Relaxed surfaces of MgZn4Te5 (I-4)

Miller indices refer to the conventional cell with roughly a = 9.7 Å, c = 6.2 Å. A slab's termination, or an adsorbate's site, needn't be the most stable one. Unless it was free, the lattice is the bulk crystal's, which may come from another functional.

A (312) slab (5 Mg, 25 Te and 20 Zn atoms), relaxed in r2SCAN+rVV10 with the first 10 atoms held:
50
Lattice="7.5403 0 0 2.5028 17.7765 0 0 0 23.2071" pbc="T T F"
Te 6.323 4.463 11.515
Zn 1.272 3.583 11.603
Zn 6.3 7.099 11.626
Te 3.78 7.9 11.596
Mg 3.762 10.668 11.608
Te 8.693 11.593 11.627
Zn 8.768 14.232 11.584
Te 6.273 15.112 11.608
Zn 6.25 17.758 11.618
Te 1.29 0.94 11.692
Te 1.271 0.86 6.96
Te 6.204 4.22 7.052
Te 3.523 7.97 7.081
Te 8.665 11.492 7.107
Te 6.199 15.069 7.139
Mg 5.918 6.842 7.738
Zn 0.949 3.275 7.789
Zn 3.37 10.439 7.792
Zn 8.417 13.948 7.829
Zn 5.938 17.547 7.808
Mg 0.071 0.046 9.322
Zn 5.05 3.59 9.321
Te 2.541 4.468 9.444
Zn 2.53 7.132 9.363
Zn 7.579 10.703 9.366
Te 5.077 11.586 9.354
Zn 5.082 14.237 9.367
Te 2.551 15.047 9.45
Te 4.987 0.94 9.497
Te 7.59 8.057 9.521
Te 7.569 8.03 13.743
Te 2.56 15.15 13.686
Te 5.056 0.817 13.767
Te 2.46 4.503 13.762
Zn 2.534 7.147 13.837
Zn 0.049 0.018 13.869
Mg 5.082 3.594 13.888
Zn 7.567 10.684 13.886
Te 5.082 11.617 13.858
Zn 5.062 14.286 13.856
Zn 0.873 3.332 15.421
Zn 5.968 6.87 15.401
Zn 3.437 10.378 15.416
Zn 5.862 17.541 15.401
Mg 8.42 13.964 15.482
Te 1.134 0.858 16.11
Te 3.701 7.902 16.066
Te 6.256 4.456 16.247
Te 8.711 11.337 16.154
Te 6.027 15.092 16.158

A (120) slab (5 Mg, 25 Te and 20 Zn atoms), relaxed in r2SCAN+rVV10:
50
Lattice="6.1632 0 0 0 21.7624 0 0 0 23.1704" pbc="T T F"
Te 4.519 0.04 6.951
Te 4.728 12.931 7.039
Te 4.656 4.36 7.095
Te 4.623 8.68 7.089
Te 4.752 17.527 7.06
Mg 3.438 15.232 7.721
Zn 3.417 2.212 7.779
Zn 3.42 6.513 7.796
Zn 3.427 10.845 7.797
Zn 3.432 19.618 7.77
Mg 6.005 0.004 9.289
Zn 6.023 4.36 9.337
Te 1.358 6.546 9.347
Zn 6.028 8.738 9.304
Zn 5.999 13.019 9.334
Te 1.424 10.88 9.426
Zn 6.008 17.416 9.362
Te 1.471 19.518 9.446
Te 1.464 2.253 9.454
Te 1.332 15.219 9.461
Te 4.472 13.068 11.524
Zn 2.955 15.25 11.548
Zn 2.982 2.184 11.615
Te 4.609 4.278 11.602
Mg 2.976 6.529 11.585
Te 4.609 8.78 11.569
Zn 2.982 10.874 11.556
Te 4.516 17.41 11.585
Zn 2.955 19.57 11.622
Te 4.472 21.752 11.647
Te 1.424 2.177 13.744
Te 1.464 10.804 13.717
Te 1.471 15.301 13.724
Te 1.332 19.601 13.709
Zn 5.999 0.038 13.837
Te 1.358 6.512 13.824
Zn 6.023 8.698 13.833
Zn 6.008 17.404 13.808
Zn 6.028 4.319 13.866
Mg 6.005 13.053 13.882
Zn 3.427 2.213 15.373
Zn 3.42 6.545 15.374
Zn 3.417 10.845 15.391
Zn 3.432 15.202 15.401
Mg 3.438 19.588 15.449
Te 4.728 0.127 16.131
Te 4.623 4.377 16.081
Te 4.656 8.697 16.075
Te 4.752 17.293 16.11
Te 4.519 13.017 16.22

A (100) slab (3 Mg, 15 Te and 12 Zn atoms), relaxed in r2SCAN+rVV10:
30
Lattice="6.1632 0 0 0 9.7324 0 0 0 29.9556" pbc="T T F"
Te 4.509 6.102 8.026
Zn 6.138 4.343 8.552
Te 1.648 2.626 9.018
Zn 5.715 7.663 9.726
Te 4.533 0.15 10.017
Mg 3.063 4.784 10.087
Zn 0.087 1.839 11.067
Te 1.55 6.879 11.156
Zn 3.186 8.864 12.009
Te 4.772 3.849 12.087
Te 1.654 1.019 13.008
Zn 0.047 5.834 13.084
Zn 3.149 2.957 13.987
Te 4.584 7.713 13.957
Mg 0.015 0 14.978
Te 1.605 4.866 14.978
Te 4.584 2.019 15.999
Zn 3.149 6.775 15.968
Zn 0.047 3.899 16.872
Te 1.654 8.713 16.948
Zn 3.186 0.869 17.946
Te 4.772 5.883 17.869
Te 1.55 2.853 18.8
Zn 0.087 7.894 18.889
Mg 3.063 4.949 19.868
Te 4.533 9.583 19.939
Zn 5.715 2.069 20.229
Te 1.648 7.107 20.938
Zn 6.138 5.39 21.403
Te 4.509 3.631 21.929

A (130) slab (8 Mg, 40 Te and 32 Zn atoms), relaxed in r2SCAN+rVV10 with the first 30 atoms held:
80
Lattice="12.3263 0 0 3.0816 15.3883 0 0 0 26.6307" pbc="T T F"
Te 4.549 12.637 11.09
Te 10.712 12.637 11.09
Zn 3.078 14.803 11.459
Zn 9.241 14.803 11.459
Te 1.541 1.539 11.777
Te 7.704 1.539 11.777
Zn 6.159 3.663 12.094
Zn 12.322 3.663 12.094
Te 1.467 5.829 12.463
Te 7.631 5.829 12.463
Zn 6.167 8.011 12.73
Zn 12.33 8.011 12.73
Te 7.777 10.085 12.989
Te 13.941 10.085 12.989
Mg 6.163 12.311 13.315
Mg 12.326 12.311 13.315
Te 7.777 14.536 13.641
Te 13.941 14.536 13.641
Zn 3.085 1.222 13.9
Zn 9.249 1.222 13.9
Te 4.549 3.404 14.168
Te 10.712 3.404 14.168
Zn 3.078 5.57 14.537
Zn 9.241 5.57 14.537
Te 4.622 7.694 14.854
Te 10.786 7.694 14.854
Zn 3.078 9.818 15.171
Zn 9.241 9.818 15.171
Te 4.549 11.985 15.541
Te 10.712 11.985 15.541
Te 8.253 2.18 7.247
Te 1.506 2.254 7.365
Mg 11.106 2 7.79
Te 7.778 6.541 7.799
Te 1.697 6.63 7.867
Zn 6.893 4.162 8.279
Zn 12.938 4.416 8.411
Te 7.829 10.769 8.542
Te 14.04 10.759 8.526
Zn 6.615 8.533 8.938
Zn 12.796 8.56 9
Te 7.81 15.07 9.228
Te 13.912 14.974 9.293
Zn 2.997 1.64 9.533
Zn 12.704 12.683 9.491
Zn 6.627 12.828 9.535
Zn 8.951 1.415 9.583
Te 4.773 3.791 9.816
Te 10.842 3.923 9.952
Mg 9.187 6.16 10.138
Mg 3.152 6.055 10.173
Te 4.659 8.355 10.606
Te 10.807 8.375 10.615
Zn 3.064 10.47 10.777
Zn 9.183 10.478 10.762
Zn 9.188 14.144 15.866
Zn 3.06 14.152 15.857
Te 1.575 0.868 16.031
Te 7.729 0.867 16.01
Mg 12.273 3.079 16.49
Mg 6.226 3.166 16.462
Te 1.611 5.302 16.684
Te 7.848 5.432 16.807
Zn 6.074 7.571 17.095
Zn 11.976 7.922 17.073
Zn 6.627 11.75 17.084
Zn 12.706 11.996 17.147
Te 13.907 9.69 17.344
Te 7.814 9.519 17.401
Zn 3.564 0.62 17.644
Zn 9.682 0.763 17.682
Te 7.844 13.788 18.082
Te 14.027 13.936 18.111
Zn 3.695 4.784 18.226
Zn 9.972 5.106 18.344
Te 4.784 2.569 18.767
Te 10.857 2.73 18.834
Mg 1.859 7.238 18.803
Te 4.58 6.962 19.257
Te 11.33 7.08 19.388
